Relaxed structures from a DFT study of Hacac adsorbed on Si-terminated MnP-type RhSi(011) (axes b < a < c)

They can include metastable forms and reference structures, such as a clean host or a free molecule. Learned potentials proposed many of the starting structures, and made any amorphous part.

A slab (C5H8O2Rh48Si48), relaxed in rev-vdW-DF2 with the first 48 atoms held:
111
Lattice="13.2151 0 0 -5.5688 11.9845 0 0 0 25" pbc="T T F"
Si 12.645 1.027 6
Si 5.431 1.414 6
Si 7.949 4.023 6
Si 0.735 4.41 6
Si 3.253 7.019 6
Si 9.255 7.406 6
Si -1.443 10.016 6
Si 4.559 10.403 6
Rh 10.353 0.718 6.726
Rh 1.421 2.201 6.726
Rh 5.657 3.714 6.726
Rh 9.94 5.197 6.726
Rh 0.961 6.71 6.726
Rh 5.244 8.194 6.726
Rh -3.735 9.707 6.726
Rh 0.548 11.19 6.726
Rh 3.475 0.243 6.992
Rh 7.711 1.756 6.992
Rh -1.221 3.239 6.992
Rh 3.015 4.752 6.992
Rh 7.298 6.235 6.992
Rh -1.681 7.748 6.992
Rh 2.602 9.231 6.992
Rh 6.838 10.744 6.992
Si 3.701 2.543 7.718
Si 9.702 2.93 7.718
Si -0.995 5.539 7.718
Si 5.006 5.926 7.718
Si 7.524 8.535 7.718
Si 0.31 8.922 7.718
Si 2.828 11.531 7.718
Si -4.386 11.918 7.718
Si 0.161 2.173 8.795
Si 6.162 2.559 8.795
Si 8.68 5.169 8.795
Si 1.466 5.556 8.795
Si 3.984 8.165 8.795
Si -3.23 8.552 8.795
Si -0.712 11.161 8.795
Si 5.289 11.548 8.795
Rh 6.848 0.35 9.521
Rh 11.084 1.863 9.521
Rh 2.152 3.346 9.521
Rh 6.388 4.859 9.521
Rh -2.544 6.343 9.521
Rh 1.692 7.856 9.521
Rh 5.975 9.339 9.521
Rh -3.004 10.852 9.521
Rh 4.225 1.394 9.73
Rh 8.443 2.922 9.732
Rh -0.469 4.386 9.725
Rh 3.743 5.923 9.728
Rh 8.052 7.386 9.728
Rh -0.953 8.917 9.701
Rh 3.35 10.383 9.723
Rh 7.566 11.91 9.73
Si 9.127 0.706 10.491
Si 1.929 1.08 10.476
Si 4.429 3.707 10.471
Si 10.454 4.092 10.499
Si -0.261 6.702 10.467
Si 5.754 7.077 10.472
Si 8.251 9.693 10.476
Si 1.056 10.063 10.479
Si -2.383 9.775 11.649
Si 5.622 0.459 11.673
Si 11.696 0.805 11.671
Si 0.904 3.443 11.659
Si 7.017 3.782 11.664
Si 9.488 6.425 11.713
Si 2.252 6.809 11.71
Si 4.724 9.46 11.666
Rh 3.313 0.167 12.25
Rh -1.402 3.17 12.245
Rh 3.009 4.574 12.23
Rh 7.141 6.163 12.242
Rh -1.667 7.574 12.163
Rh 2.429 9.159 12.237
Rh 6.836 10.568 12.25
Rh 7.712 1.57 12.264
Rh 0.299 5.597 12.439
Rh 0.715 1.164 12.498
Rh 5.015 2.641 12.493
Rh 9.227 4.168 12.486
Rh 4.526 7.156 12.484
Rh 8.841 8.623 12.49
Rh -0.171 10.142 12.48
Rh 4.146 11.636 12.514
Si 2.713 2.345 13.03
Si 5.241 4.952 13.014
Si 6.531 8.333 13.021
Si -4.151 10.93 13.033
Si 9.942 1.967 13.077
Si 1.832 11.305 13.059
Si -1.974 5.375 13.294
Si 0.466 7.943 13.25
H 2.866 6.432 14.949
O 0.53 7.678 14.935
C -1.742 5.649 15.231
H -1.583 7.611 15.237
C 0.749 6.352 15.294
C -0.258 5.437 15.376
O -2.19 6.946 15.62
H 0.045 4.426 15.664
C 2.155 6.091 15.721
H 10.942 3.616 15.78
H 9.605 4.793 15.895
H 2.328 5.027 15.925
C 10.682 4.647 16.059
H 2.366 6.673 16.634
H 10.899 4.792 17.13

A slab (C5H8O2Rh48Si48), relaxed in rev-vdW-DF2 with the first 48 atoms held:
111
Lattice="13.2151 0 0 -5.5688 11.9845 0 0 0 25" pbc="T T F"
Si 12.645 1.027 6
Si 5.431 1.414 6
Si 7.949 4.023 6
Si 0.735 4.41 6
Si 3.253 7.019 6
Si 9.255 7.406 6
Si -1.443 10.016 6
Si 4.559 10.403 6
Rh 10.353 0.718 6.726
Rh 1.421 2.201 6.726
Rh 5.657 3.714 6.726
Rh 9.94 5.197 6.726
Rh 0.961 6.71 6.726
Rh 5.244 8.194 6.726
Rh -3.735 9.707 6.726
Rh 0.548 11.19 6.726
Rh 3.475 0.243 6.992
Rh 7.711 1.756 6.992
Rh -1.221 3.239 6.992
Rh 3.015 4.752 6.992
Rh 7.298 6.235 6.992
Rh -1.681 7.748 6.992
Rh 2.602 9.231 6.992
Rh 6.838 10.744 6.992
Si 3.701 2.543 7.718
Si 9.702 2.93 7.718
Si -0.995 5.539 7.718
Si 5.006 5.926 7.718
Si 7.524 8.535 7.718
Si 0.31 8.922 7.718
Si 2.828 11.531 7.718
Si -4.386 11.918 7.718
Si 0.161 2.173 8.795
Si 6.162 2.559 8.795
Si 8.68 5.169 8.795
Si 1.466 5.556 8.795
Si 3.984 8.165 8.795
Si -3.23 8.552 8.795
Si -0.712 11.161 8.795
Si 5.289 11.548 8.795
Rh 6.848 0.35 9.521
Rh 11.084 1.863 9.521
Rh 2.152 3.346 9.521
Rh 6.388 4.859 9.521
Rh -2.544 6.343 9.521
Rh 1.692 7.856 9.521
Rh 5.975 9.339 9.521
Rh -3.004 10.852 9.521
Rh 4.231 1.396 9.728
Rh 8.441 2.919 9.724
Rh -0.471 4.394 9.732
Rh 3.742 5.92 9.728
Rh 8.049 7.387 9.73
Rh -0.958 8.913 9.724
Rh 3.356 10.383 9.701
Rh 7.567 11.91 9.73
Si 9.117 0.704 10.48
Si 1.932 1.084 10.471
Si 4.43 3.706 10.472
Si 10.446 4.081 10.491
Si -0.258 6.71 10.499
Si 5.75 7.072 10.476
Si 8.25 9.695 10.476
Si 1.055 10.078 10.466
Si 4.737 9.449 11.649
Si 5.663 0.417 11.711
Si 11.699 0.797 11.673
Si 0.91 3.462 11.664
Si 7.025 3.776 11.666
Si 9.454 6.452 11.671
Si 2.266 6.817 11.712
Si -2.39 9.761 11.659
Rh 3.317 0.162 12.231
Rh 7.718 1.567 12.239
Rh 3.017 4.579 12.242
Rh 7.14 6.158 12.249
Rh -1.665 7.554 12.245
Rh 2.44 9.17 12.161
Rh -1.389 3.161 12.264
Rh 6.838 10.565 12.25
Rh -0.181 10.119 12.437
Rh 0.719 1.166 12.493
Rh 5.019 2.625 12.484
Rh 9.242 4.169 12.514
Rh 0.329 5.629 12.486
Rh 4.532 7.158 12.49
Rh 8.838 8.629 12.498
Rh 4.137 11.609 12.48
Si 2.719 2.345 13.015
Si 5.242 4.94 13.021
Si 6.529 8.332 13.033
Si -4.148 10.939 13.03
Si 9.917 1.93 13.059
Si -1.968 5.351 13.077
Si 0.577 7.965 13.295
Si 1.873 11.258 13.253
O 1.613 11.197 14.938
H 5.054 0.791 14.962
C 0.745 8.278 15.234
H 2.451 9.258 15.236
C 0.324 10.831 15.309
C -0.075 9.531 15.397
O 2.113 8.419 15.609
C 5.06 0.008 15.739
H -1.116 9.374 15.694
H -0.864 6.927 15.785
H 0.771 6.218 15.88
H -1.542 11.695 15.959
C 0.182 7.129 16.057
H 5.508 0.454 16.643
H 0.231 7.378 17.129

A slab (C5H8O2Rh48Si48), relaxed in rev-vdW-DF2 with the first 48 atoms held:
111
Lattice="13.2151 0 0 -5.5688 11.9845 0 0 0 25" pbc="T T F"
Si 12.645 1.027 6
Si 5.431 1.414 6
Si 7.949 4.023 6
Si 0.735 4.41 6
Si 3.253 7.019 6
Si 9.255 7.406 6
Si -1.443 10.016 6
Si 4.559 10.403 6
Rh 10.353 0.718 6.726
Rh 1.421 2.201 6.726
Rh 5.657 3.714 6.726
Rh 9.94 5.197 6.726
Rh 0.961 6.71 6.726
Rh 5.244 8.194 6.726
Rh -3.735 9.707 6.726
Rh 0.548 11.19 6.726
Rh 3.475 0.243 6.992
Rh 7.711 1.756 6.992
Rh -1.221 3.239 6.992
Rh 3.015 4.752 6.992
Rh 7.298 6.235 6.992
Rh -1.681 7.748 6.992
Rh 2.602 9.231 6.992
Rh 6.838 10.744 6.992
Si 3.701 2.543 7.718
Si 9.702 2.93 7.718
Si -0.995 5.539 7.718
Si 5.006 5.926 7.718
Si 7.524 8.535 7.718
Si 0.31 8.922 7.718
Si 2.828 11.531 7.718
Si -4.386 11.918 7.718
Si 0.161 2.173 8.795
Si 6.162 2.559 8.795
Si 8.68 5.169 8.795
Si 1.466 5.556 8.795
Si 3.984 8.165 8.795
Si -3.23 8.552 8.795
Si -0.712 11.161 8.795
Si 5.289 11.548 8.795
Rh 6.848 0.35 9.521
Rh 11.084 1.863 9.521
Rh 2.152 3.346 9.521
Rh 6.388 4.859 9.521
Rh -2.544 6.343 9.521
Rh 1.692 7.856 9.521
Rh 5.975 9.339 9.521
Rh -3.004 10.852 9.521
Rh 4.226 1.393 9.727
Rh 8.441 2.92 9.732
Rh -0.473 4.396 9.735
Rh 3.743 5.915 9.734
Rh 8.048 7.388 9.732
Rh 3.366 10.389 9.697
Rh 7.567 11.909 9.733
Rh -0.939 8.944 9.769
Si 1.088 10.082 10.438
Si 9.119 0.708 10.48
Si 1.929 1.087 10.474
Si 4.428 3.702 10.48
Si 10.449 4.078 10.487
Si -0.266 6.702 10.503
Si 5.753 7.071 10.476
Si 8.243 9.695 10.477
Si 4.735 9.438 11.648
Si 5.64 0.423 11.693
Si 11.694 0.794 11.672
Si 0.911 3.467 11.666
Si 7.012 3.769 11.665
Si 9.44 6.443 11.67
Si 2.286 6.782 11.688
Si -2.422 9.749 11.668
Rh 2.431 9.143 12.134
Rh 3.306 0.156 12.235
Rh 7.704 1.552 12.253
Rh -1.388 3.162 12.265
Rh 3.012 4.573 12.268
Rh 7.134 6.15 12.257
Rh -1.696 7.537 12.263
Rh 6.823 10.562 12.255
Rh 0.711 1.166 12.494
Rh 5.013 2.62 12.492
Rh 9.231 4.151 12.5
Rh 0.321 5.639 12.527
Rh 4.529 7.145 12.49
Rh 8.818 8.62 12.502
Rh -0.22 10.084 12.467
Rh 4.128 11.602 12.478
Si 2.711 2.337 13.022
Si 5.243 4.931 13.035
Si 6.516 8.325 13.039
Si -4.176 10.938 13.027
Si 9.914 1.924 13.054
Si -1.994 5.335 13.08
Si 0.571 7.955 13.163
Si 1.853 11.259 13.171
C 0.159 10.238 14.662
O 1.376 11.017 14.809
H -1.123 11.943 15.012
C 0.357 8.805 15.119
H -1.912 10.364 15.276
H -0.573 8.289 15.381
C -0.973 10.925 15.393
H 2.422 9.922 15.494
H 2.357 6.36 15.642
C 1.508 8.304 15.754
O 2.623 8.999 15.849
H 0.652 6.378 16.178
C 1.611 6.904 16.247
H -0.725 10.981 16.471
H 1.967 6.902 17.288

A slab (C5H8O2Rh48Si48), relaxed in rev-vdW-DF2 with the first 48 atoms held:
111
Lattice="13.2151 0 0 -5.5688 11.9845 0 0 0 25" pbc="T T F"
Si 12.645 1.027 6
Si 5.431 1.414 6
Si 7.949 4.023 6
Si 0.735 4.41 6
Si 3.253 7.019 6
Si 9.255 7.406 6
Si -1.443 10.016 6
Si 4.559 10.403 6
Rh 10.353 0.718 6.726
Rh 1.421 2.201 6.726
Rh 5.657 3.714 6.726
Rh 9.94 5.197 6.726
Rh 0.961 6.71 6.726
Rh 5.244 8.194 6.726
Rh -3.735 9.707 6.726
Rh 0.548 11.19 6.726
Rh 3.475 0.243 6.992
Rh 7.711 1.756 6.992
Rh -1.221 3.239 6.992
Rh 3.015 4.752 6.992
Rh 7.298 6.235 6.992
Rh -1.681 7.748 6.992
Rh 2.602 9.231 6.992
Rh 6.838 10.744 6.992
Si 3.701 2.543 7.718
Si 9.702 2.93 7.718
Si -0.995 5.539 7.718
Si 5.006 5.926 7.718
Si 7.524 8.535 7.718
Si 0.31 8.922 7.718
Si 2.828 11.531 7.718
Si -4.386 11.918 7.718
Si 0.161 2.173 8.795
Si 6.162 2.559 8.795
Si 8.68 5.169 8.795
Si 1.466 5.556 8.795
Si 3.984 8.165 8.795
Si -3.23 8.552 8.795
Si -0.712 11.161 8.795
Si 5.289 11.548 8.795
Rh 6.848 0.35 9.521
Rh 11.084 1.863 9.521
Rh 2.152 3.346 9.521
Rh 6.388 4.859 9.521
Rh -2.544 6.343 9.521
Rh 1.692 7.856 9.521
Rh 5.975 9.339 9.521
Rh -3.004 10.852 9.521
Rh 4.224 1.396 9.731
Rh 8.438 2.922 9.73
Rh -0.468 4.392 9.731
Rh 3.742 5.926 9.743
Rh 8.055 7.389 9.701
Rh -0.953 8.913 9.731
Rh 3.357 10.384 9.725
Rh 7.567 11.907 9.722
Si 9.126 0.707 10.474
Si 1.927 1.082 10.49
Si 4.43 3.71 10.505
Si 10.449 4.077 10.471
Si -0.273 6.698 10.479
Si 5.763 7.085 10.464
Si 8.245 9.691 10.484
Si 1.056 10.075 10.47
Si 5.607 0.466 11.668
Si 11.721 0.78 11.663
Si 0.94 3.454 11.674
Si 6.969 3.812 11.706
Si 9.428 6.453 11.652
Si 2.29 6.751 11.656
Si 4.793 9.405 11.699
Si -2.396 9.782 11.676
Rh 7.714 1.579 12.247
Rh -1.377 3.161 12.247
Rh 7.131 6.167 12.158
Rh 2.439 9.149 12.217
Rh 6.844 10.56 12.235
Rh 3.308 0.161 12.266
Rh 3.027 4.55 12.277
Rh -1.685 7.569 12.255
Rh 4.491 7.11 12.415
Rh 0.723 1.168 12.511
Rh 5.026 2.638 12.494
Rh 9.229 4.154 12.486
Rh 0.315 5.631 12.503
Rh 8.822 8.609 12.489
Rh -0.156 10.153 12.494
Rh 4.148 11.61 12.485
Si 9.942 1.939 13.021
Si -1.996 5.334 13.031
Si 0.542 7.944 13.032
Si 1.848 11.327 13.018
Si 2.725 2.346 13.077
Si -4.175 10.915 13.064
Si 5.264 4.974 13.259
Si 6.538 8.272 13.257
O 4.45 7.64 14.871
O 5.402 5.047 14.96
C 5.846 8.048 15.092
H 4.36 6.723 15.208
H 7.863 3.996 15.28
H 5.239 10.096 15.416
C 6.514 5.62 15.575
C 6.68 6.957 15.676
C 5.842 9.323 15.916
H 6.867 9.711 16.024
C 7.46 4.602 16.114
H 7.58 7.294 16.197
H 8.298 5.07 16.646
H 6.938 3.908 16.79
H 5.424 9.137 16.919

A slab (C5H8O2Rh48Si48), relaxed in rev-vdW-DF2 with the first 48 atoms held:
111
Lattice="13.2151 0 0 -5.5688 11.9845 0 0 0 25" pbc="T T F"
Si 12.645 1.027 6
Si 5.431 1.414 6
Si 7.949 4.023 6
Si 0.735 4.41 6
Si 3.253 7.019 6
Si 9.255 7.406 6
Si -1.443 10.016 6
Si 4.559 10.403 6
Rh 10.353 0.718 6.726
Rh 1.421 2.201 6.726
Rh 5.657 3.714 6.726
Rh 9.94 5.197 6.726
Rh 0.961 6.71 6.726
Rh 5.244 8.194 6.726
Rh -3.735 9.707 6.726
Rh 0.548 11.19 6.726
Rh 3.475 0.243 6.992
Rh 7.711 1.756 6.992
Rh -1.221 3.239 6.992
Rh 3.015 4.752 6.992
Rh 7.298 6.235 6.992
Rh -1.681 7.748 6.992
Rh 2.602 9.231 6.992
Rh 6.838 10.744 6.992
Si 3.701 2.543 7.718
Si 9.702 2.93 7.718
Si -0.995 5.539 7.718
Si 5.006 5.926 7.718
Si 7.524 8.535 7.718
Si 0.31 8.922 7.718
Si 2.828 11.531 7.718
Si -4.386 11.918 7.718
Si 0.161 2.173 8.795
Si 6.162 2.559 8.795
Si 8.68 5.169 8.795
Si 1.466 5.556 8.795
Si 3.984 8.165 8.795
Si -3.23 8.552 8.795
Si -0.712 11.161 8.795
Si 5.289 11.548 8.795
Rh 6.848 0.35 9.521
Rh 11.084 1.863 9.521
Rh 2.152 3.346 9.521
Rh 6.388 4.859 9.521
Rh -2.544 6.343 9.521
Rh 1.692 7.856 9.521
Rh 5.975 9.339 9.521
Rh -3.004 10.852 9.521
Rh 4.224 1.395 9.73
Rh 8.438 2.922 9.729
Rh -0.47 4.39 9.731
Rh 3.742 5.923 9.732
Rh 8.051 7.387 9.707
Rh -0.952 8.914 9.728
Rh 3.357 10.383 9.728
Rh 7.567 11.909 9.719
Si 9.126 0.708 10.473
Si 1.927 1.081 10.486
Si 4.442 3.705 10.499
Si 10.447 4.075 10.474
Si -0.271 6.7 10.47
Si 5.753 7.088 10.483
Si 8.246 9.693 10.471
Si 1.058 10.075 10.473
Si 5.609 0.476 11.669
Si 11.717 0.782 11.661
Si 0.929 3.447 11.666
Si 6.973 3.811 11.706
Si 9.422 6.443 11.651
Si 2.299 6.758 11.656
Si 4.794 9.399 11.713
Si -2.391 9.783 11.67
Rh 7.715 1.581 12.25
Rh 3.019 4.54 12.233
Rh 7.119 6.163 12.177
Rh -1.684 7.566 12.241
Rh 2.439 9.148 12.235
Rh 6.847 10.561 12.219
Rh 3.31 0.164 12.259
Rh -1.381 3.16 12.252
Rh 0.721 1.165 12.508
Rh 5.031 2.655 12.518
Rh 9.228 4.154 12.49
Rh 0.314 5.628 12.49
Rh 4.489 7.118 12.458
Rh 8.833 8.608 12.46
Rh -0.157 10.156 12.493
Rh 4.149 11.61 12.482
Si 9.941 1.937 13.029
Si -1.994 5.335 13.031
Si 0.539 7.943 13.024
Si 1.849 11.329 13.017
Si 2.723 2.341 13.064
Si -4.176 10.912 13.059
Si 5.258 4.977 13.276
Si 6.565 8.279 13.261
H 2.518 5.153 14.893
O 5.228 5.228 14.986
C 4.331 6.272 15.213
C 4.72 7.583 15.174
C 6.126 8.127 15.159
H 3.931 8.317 15.365
H 5.551 10.204 15.421
H 6.883 6.338 15.472
C 2.967 5.835 15.635
H 2.299 6.694 15.783
O 7.078 7.251 15.771
C 6.208 9.457 15.892
H 7.239 9.839 15.861
H 3.05 5.28 16.585
H 5.913 9.326 16.946
